Relaxed surfaces of Ba5Ta4O14 (C2/m)

Miller indices refer to the conventional cell with roughly a = 10.0 Å, b = 5.8 Å, c = 11.8 Å, beta = 90.0°. A slab's termination, or an adsorbate's site, needn't be the most stable one. Unless it was free, the lattice is the bulk crystal's, which may come from another functional.

A (001) slab (5 Ba, 14 O and 4 Ta atoms), relaxed in RPBE:
23
Lattice="5.8843 0 0 2.9422 5.1847 0 0 0 26.2636" pbc="T T F"
Ba 2.942 1.612 8.191
O 4.384 4.445 8.454
O 7.385 4.445 8.454
O 5.884 1.697 8.56
Ta 5.884 0.007 9.349
Ba 5.884 3.488 10.538
O 2.942 3.51 10.834
O 1.546 0.902 10.866
O 4.338 0.902 10.866
Ta 2.942 1.803 11.874
Ba 0 0 13.132
O 1.471 2.592 13.132
O 4.413 2.592 13.132
Ta 5.884 3.382 14.39
O 5.884 1.674 15.429
O 4.488 4.283 15.398
O 7.281 4.283 15.398
Ba 2.942 1.697 15.725
Ta 2.942 5.177 16.915
O 2.942 3.488 17.704
O 1.442 0.739 17.809
O 4.443 0.739 17.809
Ba 5.884 3.573 18.073

A (001) slab with H added as an adsorbate (15 Ba, 1 H, 42 O and 12 Ta atoms, net moment 1 μB), relaxed in RPBE with the first 39 atoms held:
70
Lattice="8.8265 5.1847 0 -8.8265 5.1847 0 0 0 26.2636" pbc="T T F"
Ba -5.884 6.796 6.941
Ba 0 6.796 6.941
Ba 5.884 6.796 6.941
O -7.385 4.445 7.204
O -4.384 4.445 7.204
O -1.5 4.445 7.204
O 1.5 4.445 7.204
O 4.384 4.445 7.204
O 7.385 4.445 7.204
O 0 1.697 7.31
O -2.942 6.882 7.31
O 2.942 6.882 7.31
Ta 0 0.007 8.099
Ta -2.942 5.192 8.099
Ta 2.942 5.192 8.099
Ba -5.884 3.488 9.288
Ba 0 3.488 9.288
Ba 5.884 3.488 9.288
O -2.942 3.51 9.584
O 2.942 3.51 9.584
O -7.281 6.086 9.616
O -4.488 6.086 9.616
O -1.396 6.086 9.616
O 1.396 6.086 9.616
O 4.488 6.086 9.616
O 7.281 6.086 9.616
O 0 8.695 9.584
Ta -2.942 1.803 10.624
Ta 2.942 1.803 10.624
Ta 0 6.988 10.624
Ba 0 0 11.882
O -4.413 2.592 11.882
O -1.471 2.592 11.882
O 1.471 2.592 11.882
O 4.413 2.592 11.882
Ba -2.942 5.185 11.882
Ba 2.942 5.185 11.882
O -1.471 7.777 11.882
O 1.471 7.777 11.882
O 5.893 5.161 11.936
Ta -0.004 3.397 13.134
Ta 5.897 3.485 13.055
Ta 2.95 8.628 13.082
O -0.064 1.678 14.13
O 1.442 4.225 14.128
O -4.498 4.319 14.123
O -1.362 4.343 14.152
O 4.441 4.251 14.232
O -7.297 4.355 14.161
O -2.961 6.886 14.178
O -1.519 9.38 14.244
Ba 2.964 1.755 14.344
O 2.907 6.838 14.261
Ba 0.011 6.935 14.486
Ba 5.87 6.913 14.465
Ta 0.062 0.042 15.627
Ta 2.956 5.232 15.568
Ta -2.964 5.314 15.611
H 2.989 3.505 16.314
O -2.942 3.58 16.386
O 1.413 0.984 16.493
O 7.386 5.93 16.499
O -4.432 6.003 16.525
O 0.22 8.767 16.527
O 1.453 5.595 16.582
O -1.568 6.08 16.56
Ba 6.033 3.579 16.73
O 4.315 5.781 16.666
Ba -0.19 3.514 16.807
Ba -5.864 3.775 16.814
